Relaxed structures from a DFT study of the intrinsic stacking fault on (111) in a random zinc-blende Ga0.833In0.167As alloy

They can include metastable forms and reference structures, such as a clean host or a free molecule. Learned potentials proposed many of the starting structures, and made any amorphous part.

The alloy (As72Ga60In12), relaxed in r2SCAN:
144
Lattice="12.1802 -7.0322 0 0 14.0645 0 -2.03 1.172 19.9184" pbc="T T T"
In 10.188 -1.138 0.345
Ga 2.016 -1.16 0.411
Ga 5.983 -1.131 0.446
Ga 0.086 2.286 0.383
Ga 4.048 2.35 0.429
Ga 8.103 2.393 0.389
Ga 6.063 5.816 0.45
Ga 2.09 5.869 0.432
Ga 0.031 9.41 0.441
Ga 4.005 9.384 0.438
Ga 10.193 5.806 0.457
In 8.097 9.334 0.458
As 0.128 2.25 2.849
As 5.965 -1.221 2.91
As 10.244 -1.118 2.941
As 4.086 2.346 2.916
As 8.135 2.492 2.856
As 2.054 5.851 2.925
As 6.073 5.862 2.923
As 10.175 5.876 2.938
As 0 9.39 2.926
As 4.005 9.368 2.918
As 2.024 12.89 2.896
As 8 9.32 3.059
Ga 4.016 0.015 3.749
Ga 2.055 3.498 3.719
Ga 6.098 3.54 3.717
Ga 0.044 7.05 3.743
Ga 4.069 7.043 3.716
Ga 2.008 10.572 3.716
In 10.201 -3.565 3.8
In 8.082 0.048 3.786
Ga 10.171 3.548 3.756
Ga 8.111 6.982 3.77
Ga 5.999 10.536 3.789
Ga 0.027 14.034 3.753
As 4.056 0.05 6.22
As 1.927 3.456 6.181
As 6.221 3.458 6.17
As 10.173 3.498 6.235
As -0.101 6.956 6.194
As 8.158 7.006 6.234
As 4.176 7.106 6.156
As 2.008 10.689 6.166
As -0.017 14.063 6.23
As 6.073 -3.477 6.261
As 10.135 -3.555 6.398
As 8.102 -0.018 6.399
Ga 4.033 -2.284 7.01
Ga 6.167 8.234 7.022
Ga 8.115 -2.368 7.117
Ga 2 1.151 7.05
Ga 6.085 1.189 7.077
Ga 10.143 1.163 7.083
Ga -0.022 4.656 7.09
In 4.081 4.663 7.059
Ga 8.165 4.68 7.059
In 2.005 8.232 7.055
Ga 10.158 8.166 7.104
Ga -0.019 11.744 7.054
As 3.927 11.784 9.447
As 2.019 1.183 9.524
As 10.148 1.153 9.547
As 6.074 1.341 9.528
As 8.146 4.706 9.531
As 6.21 8.167 9.483
As -0.016 11.697 9.534
As 8.216 -2.416 9.565
As 0.035 4.656 9.553
As 10.196 8.157 9.569
As 4.059 4.728 9.677
As 1.912 8.129 9.656
Ga 8.155 2.386 10.321
Ga 10.207 -1.197 10.356
In 6.077 -1.133 10.361
Ga 0.01 2.329 10.372
Ga 4.011 2.377 10.378
Ga 1.999 5.823 10.442
Ga 10.17 5.837 10.371
Ga 6.132 5.877 10.372
Ga 8.19 9.329 10.384
Ga -0.054 9.373 10.405
In 4.071 9.365 10.414
Ga 1.966 12.919 10.365
As 10.265 -1.248 12.821
As 0.002 2.312 12.85
As 3.942 2.291 12.822
As 8.225 2.413 12.768
As 10.17 5.864 12.837
As 6.098 6.027 12.828
As 1.985 12.865 12.85
As 8.142 -4.673 12.857
As 2.029 5.836 12.892
As -0.012 9.361 12.866
As 5.964 -1.215 12.959
As 4.046 9.392 13.028
Ga 10.188 -3.55 13.671
Ga 3.966 -0.001 13.69
In 8.148 -0.009 13.734
Ga 1.988 3.5 13.701
Ga 10.189 3.548 13.684
In 6.069 3.559 13.679
Ga 0.025 7.02 13.693
Ga 4.024 7.035 13.697
Ga 8.172 7.055 13.659
Ga 1.977 10.54 13.695
Ga 6.111 10.528 13.723
Ga -0.003 14.054 13.681
As 10.198 -3.536 16.147
As 4.031 0.165 16.134
As 8.265 6.95 16.112
As 3.94 6.957 16.147
As 1.895 10.481 16.146
As 6.22 -3.46 16.151
As 0.027 -0.015 16.161
As 2.008 3.516 16.173
As 10.143 3.508 16.156
As -0.032 7.006 16.164
As 6.095 3.561 16.296
As 8.132 0.042 16.351
Ga 10.199 -5.876 16.986
In 4.021 -2.303 16.969
Ga 8.217 -2.342 17.002
Ga 1.995 1.208 17.014
Ga 10.196 1.205 17.017
Ga 0.007 4.686 17.002
Ga 4.014 4.668 17.039
Ga 8.165 4.672 17.029
In 6.117 8.135 16.99
Ga 1.97 8.167 17.009
Ga -0.045 11.72 17.014
Ga 6.058 1.225 17.052
As 8.244 -2.444 19.448
As 1.97 1.207 19.497
As 5.944 1.23 19.513
As 0.028 4.706 19.492
As 4.019 4.685 19.513
As 8.15 4.664 19.509
As 2.063 8.217 19.505
As 10.15 8.168 19.474
As -1.862 8.302 19.473
As -0.012 11.751 19.503
As 3.939 -2.274 19.576
As 6.097 8.025 19.593

The alloy (As72Ga60In12), relaxed in r2SCAN:
144
Lattice="12.1802 -7.0322 0 0 14.0645 0 0 -2.3441 19.9211" pbc="T T T"
In 0.04 2.377 0.349
Ga 2.1 -1.219 0.372
Ga 10.14 -1.127 0.388
Ga 8.115 2.316 0.415
Ga 4.099 2.355 0.432
In 10.132 5.813 0.431
Ga 2.059 5.889 0.427
Ga 6.031 5.874 0.45
Ga 0.025 9.342 0.433
Ga 4.031 9.379 0.437
Ga 8.04 -4.652 0.47
Ga 6.075 -1.146 0.469
As 2.155 -1.264 2.842
As 8.009 -4.741 2.929
As 6.115 -1.156 2.944
As 10.165 -1.03 2.855
As 4.08 2.339 2.925
As 0.099 2.392 2.942
As 8.119 2.355 2.897
As 2.029 5.869 2.916
As 6.035 5.858 2.927
As 0.011 9.397 2.92
As 4.042 9.368 2.915
As 10.035 5.796 3.037
Ga 6.046 -3.502 3.747
Ga 4.076 -0.011 3.726
Ga 8.137 0.037 3.714
Ga 2.074 3.534 3.746
Ga 6.107 3.526 3.702
Ga 4.031 7.049 3.725
Ga 0.02 7.066 3.744
Ga 2.044 10.52 3.749
In 10.123 -3.47 3.798
In 0.049 -0.055 3.8
Ga 10.143 3.468 3.773
Ga 8.039 7.012 3.79
As 6.212 3.584 6.146
As 6.085 -3.466 6.219
As 3.952 -0.059 6.186
As 8.255 -0.052 6.168
As 1.928 3.439 6.196
As 10.19 3.492 6.235
As 0.024 7.016 6.227
As 4.035 7.166 6.172
As 2.007 10.547 6.227
As 8.107 7.065 6.261
As 12.164 -7.074 6.398
As 10.136 -3.535 6.407
Ga 4.025 -2.366 7.049
Ga 8.197 4.715 7.025
Ga 6.064 8.262 7.002
Ga 10.146 -5.886 7.12
Ga 8.115 -2.324 7.069
Ga 12.176 -2.348 7.084
Ga 2.005 1.14 7.093
In 6.111 1.146 7.06
Ga 10.199 1.167 7.059
In 4.04 4.708 7.052
Ga 2.009 8.229 7.055
Ga 0.007 11.683 7.11
As 5.956 8.268 9.439
As 12.179 -2.358 9.548
As 4.041 -2.329 9.525
As 8.103 -2.167 9.519
As 10.175 1.196 9.531
As 8.24 4.652 9.487
As 2.01 8.188 9.537
As 10.244 -5.932 9.567
As 2.063 1.142 9.555
As 0.044 11.675 9.577
As 6.086 1.215 9.679
As 3.941 4.612 9.652
In 8.103 -4.642 10.345
Ga 10.184 -1.125 10.316
Ga 2.035 -1.183 10.385
Ga 6.039 -1.141 10.372
Ga 0.056 2.32 10.354
Ga 4.027 2.309 10.447
Ga 8.16 2.362 10.376
In 6.099 5.849 10.41
Ga 10.221 5.812 10.39
Ga 1.979 5.861 10.402
Ga 0.016 9.355 10.384
Ga 3.999 9.404 10.359
As 5.971 -1.239 12.815
As 10.257 -1.104 12.761
As 0.121 2.263 12.817
As 8.128 2.502 12.833
As 4.026 9.343 12.843
As 7.996 -4.732 12.939
As 2.025 -1.203 12.867
As 4.058 2.316 12.897
As 2.028 5.846 12.861
As 10.176 5.867 12.865
As 0.019 9.376 12.854
As 6.08 5.866 13.024
Ga 6.004 -3.526 13.696
In 10.181 -3.53 13.708
Ga 0.028 -0.027 13.701
Ga 4.025 -0.024 13.7
In 8.094 0.03 13.672
Ga 2.053 3.511 13.69
Ga 6.054 3.511 13.701
Ga 10.195 3.532 13.682
Ga 4.02 7.023 13.695
Ga 8.143 7.014 13.698
Ga 0.045 7.052 13.684
Ga 2.04 10.531 13.676
As 6.077 -3.363 16.145
As 10.277 3.429 16.141
As 3.943 6.968 16.147
As 8.245 7.104 16.119
As 2.079 10.523 16.149
As 0.025 0.002 16.189
As 4.052 -0.007 16.171
As 5.967 3.436 16.153
As 1.988 3.506 16.159
As -0.001 7.002 16.156
As 10.16 -3.472 16.317
As 8.112 0.025 16.287
Ga 0.07 11.694 16.95
Ga 10.193 -5.824 17.036
Ga 4.047 -2.314 17.017
Ga 10.187 1.12 17.004
Ga 2.059 1.185 16.971
Ga 0.021 4.701 17.044
Ga 3.994 4.655 17.004
In 8.124 4.657 16.985
Ga 1.991 8.189 16.999
In 6.067 8.238 17.009
Ga 8.11 -2.307 17.061
Ga 6.053 1.149 17.055
As 2.182 1.265 19.44
As 0.116 11.636 19.41
As 10.02 -5.804 19.5
As 8.081 -2.35 19.531
As 4.083 -2.324 19.504
As 10.164 1.013 19.468
As 6.11 1.189 19.537
As 0.029 4.675 19.519
As 4.048 4.718 19.499
As 2.026 8.174 19.483
As 7.996 4.758 19.587
As 6.035 8.242 19.63

The alloy (As72Ga60In12), relaxed in r2SCAN:
144
Lattice="12.1802 -7.0322 0 0 14.0645 0 2.03 1.172 19.9221" pbc="T T T"
In 2.073 5.898 0.346
In 12.152 -4.735 0.405
Ga 10.067 -1.143 0.402
Ga 4.124 2.291 0.381
Ga 8.12 2.36 0.425
Ga 12.17 2.401 0.399
Ga 10.168 5.823 0.449
Ga 4.066 9.395 0.447
Ga 2.045 12.853 0.413
Ga 6.068 -1.147 0.458
Ga 6.12 5.867 0.462
Ga 8.101 9.401 0.484
As 4.181 2.255 2.847
As 6.079 -1.16 2.929
As 10.033 -1.231 2.879
As 8.153 2.355 2.914
As 12.197 2.486 2.862
As 2.128 5.909 2.94
As 6.105 5.856 2.948
As 10.162 5.862 2.922
As 4.05 9.382 2.932
As 2.044 12.91 2.907
As 12.059 -4.753 3.016
As 8.088 9.384 2.952
Ga 8.091 0.019 3.741
Ga 6.113 3.498 3.72
Ga 10.167 3.543 3.72
Ga 8.144 7.042 3.707
Ga 6.065 10.573 3.716
Ga 10.084 -3.523 3.797
Ga 4.07 -0.024 3.752
In 12.141 0.038 3.779
In 2.07 3.461 3.792
Ga 4.097 7.049 3.763
Ga 12.183 6.987 3.774
Ga 2.048 10.585 3.753
As 4.037 -0.002 6.23
As 8.125 0.052 6.214
As 5.987 3.453 6.181
As 10.281 3.461 6.172
As 3.956 6.955 6.208
As 12.225 7.013 6.235
As 8.242 7.102 6.151
As 2.053 10.534 6.233
As 6.065 10.685 6.166
As 10.146 -3.474 6.265
As 12.164 -0.019 6.394
As 2.014 3.475 6.393
Ga 8.095 -2.285 6.997
Ga 6.059 1.147 7.044
Ga 10.229 8.235 7.019
Ga 12.183 -2.364 7.125
Ga 2.039 1.137 7.113
Ga 10.149 1.19 7.075
Ga 4.037 4.651 7.091
In 8.139 4.663 7.064
Ga 12.226 4.685 7.055
Ga 2.02 8.199 7.085
In 6.07 8.228 7.055
Ga 4.04 11.744 7.057
As 7.98 -2.284 9.434
As 6.071 1.184 9.52
As 10.133 1.342 9.524
As 12.202 4.708 9.526
As 2.024 8.186 9.55
As 10.266 8.166 9.48
As 4.039 11.698 9.539
As 12.276 -2.415 9.57
As 2.073 1.125 9.576
As 4.093 4.654 9.556
As 8.111 4.727 9.682
As 5.965 8.126 9.657
In 10.128 -1.135 10.345
Ga 12.213 2.39 10.317
Ga 12.247 -4.737 10.383
Ga 6.026 -1.144 10.358
Ga 4.066 2.33 10.383
Ga 8.07 2.371 10.373
Ga 2.089 5.834 10.361
Ga 10.188 5.875 10.367
Ga 4.003 9.373 10.411
In 8.126 9.362 10.406
Ga 2.044 12.869 10.378
Ga 6.053 5.825 10.456
As 6.054 -1.195 12.841
As 8.009 2.28 12.817
As 12.291 2.417 12.762
As 2.156 5.781 12.827
As 10.162 6.018 12.82
As 2.048 12.896 12.846
As 12.201 -4.677 12.854
As 10.022 -1.223 12.94
As 4.059 2.316 12.863
As 6.089 5.839 12.91
As 4.053 9.364 12.875
As 8.107 9.386 13.019
Ga 10.168 -3.542 13.706
Ga 4.062 -0.012 13.675
Ga 8.036 -0.009 13.698
In 12.204 -0.014 13.693
Ga 2.054 3.482 13.692
Ga 6.061 3.493 13.697
In 10.13 3.55 13.677
Ga 4.082 7.029 13.722
Ga 8.097 7.03 13.695
Ga 12.223 7.054 13.663
Ga 2.071 10.58 13.695
Ga 6.048 10.55 13.686
As 10.268 -3.463 16.13
As 8.104 0.148 16.147
As 8.026 6.954 16.146
As 12.298 6.951 16.117
As 5.973 10.499 16.134
As 4.091 -0.022 16.151
As 2.042 3.498 16.176
As 6.087 3.501 16.164
As 4.014 7.019 16.201
As 2.016 10.537 16.171
As 12.172 0.036 16.299
As 10.152 3.545 16.293
In 8.1 -2.313 17.019
Ga 12.221 -2.314 17.015
Ga 2.073 1.131 16.968
Ga 6.066 1.189 17.007
Ga 4.074 4.661 16.957
Ga 8.088 4.667 17.044
Ga 12.207 4.674 17.029
Ga 2.012 8.231 17.035
Ga 6.059 8.185 16.967
In 10.175 8.164 17.038
Ga 4.024 11.713 17.005
Ga 10.134 1.213 17.061
As 4.173 4.605 19.415
As 6.249 8.297 19.436
As 2.035 15.074 19.442
As 12.066 -2.283 19.474
As 6.085 1.138 19.488
As 10.086 1.203 19.534
As 14.09 1.25 19.499
As 8.136 4.709 19.524
As 12.163 4.695 19.509
As 4.076 11.699 19.493
As 8.113 -2.316 19.642
As 10.186 8.215 19.658

The alloy (As72Ga60In12), relaxed in r2SCAN:
144
Lattice="12.1802 -7.0322 0 0 14.0645 0 0 -2.3441 19.9197" pbc="T T T"
Ga 4.043 -2.343 0.426
Ga 8.057 -2.302 0.413
Ga 2.111 1.146 0.354
Ga 6.084 1.171 0.429
Ga 10.142 1.219 0.4
Ga 8.1 4.643 0.431
In 0.028 4.734 0.376
Ga 4.079 4.687 0.418
Ga 2.044 8.247 0.402
In 10.134 8.157 0.39
Ga 0.037 11.673 0.378
Ga 6.022 8.186 0.47
As 2.133 1.238 2.824
As 0.012 11.569 2.846
As 4.014 -2.334 2.906
As 8.002 -2.267 2.873
As 10.162 1.149 2.887
As 6.091 1.188 2.916
As 4.091 4.715 2.909
As 8.14 4.665 2.906
As 2.044 8.212 2.885
As 6.066 8.215 2.943
As 10.047 -5.925 2.983
As 0.109 4.757 2.986
Ga 6.042 -3.486 3.731
Ga 4.067 0.004 3.713
Ga 8.122 0.031 3.706
Ga 2.086 3.526 3.729
Ga 6.114 3.53 3.698
Ga 10.157 3.472 3.724
Ga 4.043 7.054 3.717
Ga 2.035 10.514 3.744
In 10.12 -3.471 3.824
In 0.052 -0.052 3.766
Ga 8.059 6.991 3.777
Ga 0.034 7.077 3.764
As 6.091 -3.466 6.217
As 3.956 -0.061 6.186
As 8.256 -0.05 6.17
As 1.918 3.417 6.189
As 10.193 3.512 6.207
As 6.207 3.587 6.154
As 4.028 7.163 6.176
As 2.009 10.542 6.233
As 0.026 7.031 6.251
As 8.11 7.053 6.262
As 12.166 -7.075 6.378
As 10.131 -3.535 6.435
Ga 4.029 -2.369 7.049
Ga 8.197 4.71 7.031
Ga 6.064 8.255 6.999
Ga 10.148 -5.894 7.12
Ga 8.112 -2.32 7.083
Ga 12.177 -2.347 7.088
Ga 2.005 1.127 7.097
In 6.111 1.147 7.068
Ga 10.195 1.186 7.053
In 4.026 4.7 7.053
Ga 2.013 8.231 7.077
Ga 0.009 11.686 7.103
As 5.957 8.266 9.437
As 4.044 -2.331 9.527
As 8.101 -2.169 9.53
As 10.173 1.202 9.526
As 8.241 4.646 9.49
As 10.247 -5.939 9.567
As 2.059 1.136 9.556
As 0.001 4.672 9.552
As 2.015 8.186 9.554
As 0.044 11.676 9.569
As 6.086 1.213 9.688
As 3.935 4.609 9.655
In 8.106 -4.648 10.346
Ga 10.185 -1.12 10.311
Ga 2.035 -1.187 10.383
Ga 6.039 -1.141 10.383
Ga 0.055 2.318 10.358
Ga 4.021 2.306 10.447
Ga 8.16 2.36 10.386
In 6.097 5.845 10.406
Ga 10.221 5.81 10.39
Ga 1.977 5.858 10.416
Ga 0.016 9.36 10.379
Ga 4.004 9.404 10.369
As 5.977 -1.233 12.826
As 10.258 -1.089 12.758
As 0.119 2.268 12.823
As 8.13 2.509 12.842
As 0.02 9.39 12.845
As 7.997 -4.733 12.942
As 2.027 -1.199 12.864
As 4.051 2.318 12.897
As 2.022 5.849 12.876
As 10.174 5.873 12.861
As 4.029 9.349 12.854
As 6.076 5.868 13.02
Ga 6.011 -3.524 13.705
In 10.178 -3.517 13.701
Ga 0.027 -0.029 13.696
Ga 4.027 -0.023 13.701
In 8.099 0.038 13.687
Ga 2.05 3.509 13.708
Ga 6.047 3.511 13.696
Ga 10.2 3.544 13.682
Ga 4.018 7.024 13.697
Ga 8.139 7.011 13.702
Ga 0.039 7.073 13.684
Ga 2.038 10.538 13.678
As 5.955 3.425 16.146
As 10.286 3.446 16.141
As 3.94 6.96 16.149
As 8.244 7.087 16.124
As 6.088 -3.373 16.155
As 0.024 -0.009 16.183
As 4.053 -0.018 16.17
As 12.17 0.005 16.154
As 1.983 3.495 16.183
As 2.074 10.529 16.152
As 10.16 -3.464 16.309
As 8.122 0.032 16.305
Ga 10.201 -5.82 17.002
Ga 4.052 -2.328 17.009
Ga 2.051 1.158 16.971
Ga 10.18 1.159 17.028
Ga 3.993 4.648 17.009
In 8.113 4.631 16.974
Ga 0.014 4.736 17.009
Ga 1.999 8.2 16.994
In 6.066 8.223 17.002
Ga 0.073 11.701 16.982
Ga 8.118 -2.301 17.065
Ga 6.049 1.14 17.052
As 10.034 -5.799 19.439
As 2.142 1.112 19.427
As 0.125 11.651 19.448
As 4.11 -2.375 19.48
As 8.107 -2.314 19.525
As 6.079 1.151 19.523
As 10.15 1.206 19.494
As 4.026 4.679 19.495
As 0.012 4.859 19.453
As 2.06 8.208 19.465
As 7.964 4.599 19.566
As 6.058 8.185 19.614

The alloy (As72Ga60In12), relaxed in r2SCAN:
144
Lattice="12.1802 -7.0322 0 0 14.0645 0 2.03 1.172 19.9207" pbc="T T T"
Ga 8.082 -2.311 0.448
In 12.178 -2.32 0.355
Ga 2.095 1.106 0.362
Ga 6.076 1.166 0.414
Ga 10.114 1.234 0.375
Ga 8.096 4.641 0.448
Ga 4.097 4.691 0.367
Ga 12.217 4.67 0.402
In 10.163 8.177 0.433
Ga 2.064 8.261 0.382
Ga 4.048 11.728 0.421
Ga 6.027 8.186 0.477
As 2.039 1.018 2.836
As 10.025 1.248 2.843
As 4.16 4.751 2.832
As 8.117 -2.326 2.929
As 6.049 1.171 2.897
As 8.125 4.69 2.931
As 12.192 4.667 2.889
As 2.135 8.275 2.853
As 4.059 11.728 2.898
As 12.068 -2.41 2.954
As 6.111 8.221 2.952
As 10.18 8.198 3.044
Ga 4.061 -0.031 3.742
Ga 8.078 0.028 3.729
Ga 6.097 3.509 3.713
Ga 10.157 3.536 3.706
Ga 4.085 7.047 3.716
Ga 8.138 7.033 3.731
Ga 2.054 10.571 3.744
Ga 6.079 10.58 3.704
Ga 10.095 -3.529 3.822
In 12.161 0.052 3.773
In 2.07 3.464 3.755
Ga 12.205 6.982 3.758
As 4.039 -0.005 6.232
As 8.124 0.055 6.215
As 5.98 3.454 6.185
As 10.286 3.464 6.17
As 3.928 6.94 6.178
As 12.234 7.019 6.233
As 8.228 7.096 6.182
As 2.057 10.531 6.236
As 6.067 10.687 6.168
As 10.143 -3.481 6.293
As 12.166 -0.013 6.397
As 2.008 3.471 6.37
Ga 8.092 -2.283 7.01
Ga 6.059 1.147 7.049
In 6.04 8.221 7.045
Ga 10.228 8.225 7.035
Ga 12.186 -2.363 7.121
Ga 2.045 1.14 7.112
Ga 10.149 1.195 7.075
Ga 4.026 4.647 7.086
In 8.138 4.653 7.076
Ga 12.231 4.689 7.056
Ga 2.018 8.2 7.092
Ga 4.043 11.743 7.063
As 7.984 -2.28 9.445
As 6.075 1.185 9.526
As 10.135 1.344 9.525
As 4.089 4.656 9.55
As 12.205 4.713 9.527
As 10.271 8.162 9.494
As 4.042 11.699 9.545
As 12.282 -2.414 9.567
As 2.077 1.131 9.575
As 5.958 8.126 9.649
As 2.028 8.188 9.555
As 8.116 4.724 9.693
In 10.137 -1.132 10.349
Ga 12.214 2.393 10.316
Ga 12.252 -4.734 10.386
Ga 6.028 -1.145 10.367
Ga 4.068 2.333 10.381
Ga 8.072 2.37 10.384
Ga 2.089 5.836 10.362
Ga 6.051 5.823 10.447
Ga 10.191 5.873 10.383
Ga 4.004 9.375 10.42
In 8.121 9.359 10.4
Ga 2.046 12.874 10.377
As 6.054 -1.202 12.85
As 8.007 2.277 12.828
As 12.287 2.421 12.761
As 2.15 5.782 12.825
As 10.158 6.018 12.839
As 2.047 12.902 12.845
As 12.202 -4.676 12.857
As 10.027 -1.222 12.944
As 4.057 2.316 12.86
As 6.08 5.834 12.9
As 4.049 9.361 12.883
As 8.098 9.379 13.014
Ga 10.16 -3.546 13.695
Ga 4.065 -0.011 13.672
Ga 8.038 -0.014 13.702
In 12.208 -0.004 13.705
Ga 2.058 3.486 13.692
Ga 6.056 3.493 13.7
In 10.131 3.548 13.69
Ga 4.078 7.022 13.718
Ga 8.081 7.026 13.698
Ga 12.226 7.059 13.674
Ga 6.045 10.542 13.7
Ga 2.067 10.587 13.691
As 10.266 -3.466 16.115
As 4.104 -0.011 16.144
As 7.999 6.948 16.148
As 12.312 6.968 16.132
As 8.117 0.143 16.151
As 2.057 3.512 16.177
As 6.086 3.505 16.169
As 4.015 7.011 16.197
As 5.974 10.49 16.153
As 2.022 10.556 16.164
As 12.196 0.055 16.313
As 10.164 3.545 16.308
In 8.104 -2.32 17.017
Ga 12.223 -2.309 16.978
Ga 2.098 1.156 16.963
Ga 6.082 1.193 16.999
Ga 4.082 4.669 16.989
Ga 8.092 4.656 17.039
Ga 12.216 4.688 17.032
Ga 6.031 8.172 16.995
In 10.153 8.154 17.002
Ga 2.048 8.255 17.031
Ga 4.027 11.729 16.996
Ga 10.147 1.207 17.064
As 12.047 -2.298 19.406
As 2.142 1.105 19.424
As 6.136 1.14 19.468
As 10.128 1.186 19.523
As 4.169 4.611 19.452
As 8.123 4.661 19.504
As 12.185 4.741 19.5
As 6.068 8.203 19.472
As 2.04 8.376 19.481
As 4.084 11.741 19.469
As 8.101 -2.359 19.634
As 10.018 8.124 19.602

The alloy (As72Ga60In12), relaxed in r2SCAN:
144
Lattice="12.1802 -7.0322 0 0 14.0645 0 -2.03 1.172 19.921" pbc="T T T"
Ga 4.048 -2.334 0.433
Ga 8.053 -2.324 0.392
Ga 2.083 1.133 0.392
Ga 6.06 1.182 0.389
Ga 10.151 1.236 0.379
Ga 8.098 4.638 0.43
In 0.031 4.73 0.357
Ga 4.077 4.683 0.418
In 10.154 8.145 0.405
Ga 2.05 8.25 0.42
Ga 0.029 11.709 0.399
Ga 6.029 8.185 0.458
As 8.021 -2.409 2.842
As 4.04 -2.317 2.914
As 1.996 1.175 2.885
As 5.959 1.242 2.853
As 10.256 1.236 2.852
As 8.13 4.644 2.908
As 4.066 4.706 2.91
As 2.068 8.236 2.909
As 6.102 8.188 2.926
As 0.015 11.724 2.884
As 0.114 4.754 2.962
As 10.172 8.045 3.005
Ga 4.012 0.029 3.732
Ga 2.065 3.502 3.739
Ga 6.087 3.534 3.708
Ga 10.186 3.532 3.742
Ga 4.081 7.046 3.71
Ga 0.044 7.074 3.726
Ga 6.042 10.532 3.741
Ga 2.024 10.576 3.705
In 10.166 -3.542 3.796
In 8.099 0.034 3.756
Ga 8.109 6.97 3.756
Ga 0.038 14.014 3.779
As 6.093 -3.485 6.236
As 4.064 0.05 6.216
As 1.934 3.444 6.206
As 6.22 3.46 6.171
As 10.18 3.504 6.236
As -0.122 6.959 6.186
As 8.148 7.016 6.231
As 4.171 7.1 6.163
As 2.009 10.684 6.166
As -0.004 14.051 6.26
As 10.117 -3.549 6.4
As 8.109 -0.02 6.383
Ga 4.045 -2.293 6.989
Ga 6.159 8.235 7.03
Ga 8.11 -2.362 7.13
Ga 2.011 1.141 7.074
Ga 6.092 1.188 7.068
Ga 10.136 1.172 7.09
Ga -0.028 4.655 7.081
In 4.083 4.661 7.081
Ga 8.165 4.686 7.052
In 1.993 8.224 7.053
Ga 10.157 8.167 7.097
Ga -0.011 11.735 7.077
As 3.93 11.78 9.431
As 2.02 1.182 9.543
As 6.077 1.343 9.52
As 0.029 4.656 9.546
As 8.144 4.712 9.526
As 6.206 8.169 9.49
As 8.209 -2.412 9.574
As 10.143 1.155 9.553
As 10.194 8.161 9.565
As -0.015 11.695 9.554
As 4.058 4.728 9.696
As 1.903 8.125 9.655
Ga 8.153 2.394 10.319
Ga 10.206 -1.198 10.357
In 6.068 -1.128 10.358
Ga 0.005 2.332 10.378
Ga 4.019 2.372 10.385
Ga 1.99 5.822 10.447
Ga 10.167 5.842 10.374
Ga 6.133 5.879 10.382
Ga 8.191 9.33 10.383
Ga -0.057 9.369 10.417
In 4.062 9.364 10.409
Ga 1.976 12.913 10.369
As 10.272 -1.251 12.822
As 3.955 2.279 12.828
As 8.23 2.421 12.765
As 10.171 5.87 12.84
As 6.102 6.023 12.839
As 8.146 -4.676 12.855
As 0 2.314 12.859
As 2.023 5.831 12.897
As -0.01 9.358 12.878
As 2.003 12.859 12.854
As 5.967 -1.218 12.952
As 4.044 9.384 13.022
Ga 10.18 -3.546 13.69
Ga 3.98 -0.008 13.713
In 8.15 -0.006 13.709
Ga 2 3.49 13.696
In 6.073 3.553 13.694
Ga 10.191 3.557 13.686
Ga 0.021 7.02 13.713
Ga 4.019 7.028 13.694
Ga 8.171 7.06 13.674
Ga 1.982 10.537 13.702
Ga 6.109 10.523 13.702
Ga 0.01 14.049 13.669
As 6.21 -3.459 16.123
As 0.041 -0.02 16.143
As 3.925 6.952 16.143
As 8.253 6.969 16.131
As 10.174 -3.52 16.175
As 4.052 0.152 16.165
As 2.022 3.501 16.165
As 10.138 3.527 16.158
As -0.049 7.008 16.189
As 1.897 10.479 16.155
As 8.129 0.054 16.319
As 6.093 3.553 16.313
Ga 10.224 -5.876 16.961
In 4.028 -2.323 16.991
Ga 8.171 -2.309 17
Ga 2.008 1.193 17.009
Ga 10.167 1.224 17.011
Ga 0.022 4.667 16.977
Ga 4.018 4.667 17.041
Ga 8.152 4.687 17.027
Ga 1.959 8.166 17.014
In 6.086 8.152 16.98
Ga -0.039 11.723 17.013
Ga 6.087 1.218 17.078
As 8.007 -2.298 19.435
As -1.904 1.107 19.421
As 0.115 4.612 19.438
As 2.055 1.145 19.48
As 6.074 1.2 19.542
As 10.17 1.345 19.453
As 4.048 4.678 19.506
As 8.126 4.739 19.493
As 1.995 8.194 19.5
As 0.02 11.734 19.493
As 5.947 8.116 19.575
As 4.018 11.697 19.599
